Crystal record: MnPd7 (Cmmm)

The starting structure is a guess, made by putting other elements into another crystal's structure, and relaxing or resizing it with learned potentials.

The geometry is from PBEsol (VASP, 500 eV cutoff) under symmetry constraints. Single-point runs followed with r2SCAN (VASP). Values from the machine-learned potential PET-OMat-S follow a separate relaxation.

Computing times, on virtual CPUs of a shared Intel Xeon server
Method | k-points | One run
PBEsol (VASP) | 7×7×9 | not given
r2SCAN (VASP) | 7×7×9 | not given
PET-OMat-S | n/a | under 1 s on 1 CPU
PBEsol+DMFT (w2dynamics) | 8×8×8 | 19 min on 16 CPUs
One run is the wall time to compute the 8-atom cell from scratch, at fixed geometry with those k-points, plus any analysis of its bands, orbitals and charges, which differs between methods. DMFT's k-points and times are for primitive cells, which can have fewer atoms, and one run covers its bands and all the iterations of its loop.

The formation energy's elemental references include antiferromagnetic fcc Mn. The anisotropy is the energy with the spins across an axis, as a mean over such directions, less that with them along it. Here that axis is the orthorhombic axis of 10.94 Å. It is the spin-orbit part alone, with no dipolar or shape energy, for a perfectly ordered crystal at 0 K, from the magnetic force theorem on a finer k-mesh than the one listed (in the first method, 13×13×17). In tests on 17 metals, PBEsol gave the measured sign for 16, but came within a factor of two for only 10. The spins were started parallel, and another order may lie lower.

Orthorhombic, Cmmm (No. 65), with a = 5.466 Å, b = 10.944 Å, c = 3.857 Å
Mn 2a (0, 0, 0)
Pd 2b (0, 1/2, 0), 4i (0, 0.2467, 0), 8q (0.248, 0.1235, 1/2)

At 0 K, PET-OMat-S finds no imaginary vibration in a supercell of 64 atoms.

Property | Method and value
Formation energy (eV/atom) | PBEsol gives −0.096, PET-OMat-S gives −0.137
Spin moment per atom (μB) | PBEsol gives 0.60, r2SCAN gives 0.83
Volume per atom (Å³) | PBEsol gives 14.42, PET-OMat-S gives 15.16
Magnetocrystalline anisotropy (positive for an easy axis), in meV/atom | PBEsol gives −0.007

It has no band gap in PBEsol, and the states at the Fermi level are mainly Pd d. Dynamical mean-field theory (PBEsol+DMFT in w2dynamics; U = 6 eV and J = 0.76 eV on Mn d; U = 5.1 eV and J = 0.7 eV on Pd d) describes the paramagnet at 600 K. Such results depend on U and J. The paramagnet is a metal whose carriers scatter off the localised d electrons of Mn, so no mass enhancement is given. It has unscreened d moments of up to 4.1 μB.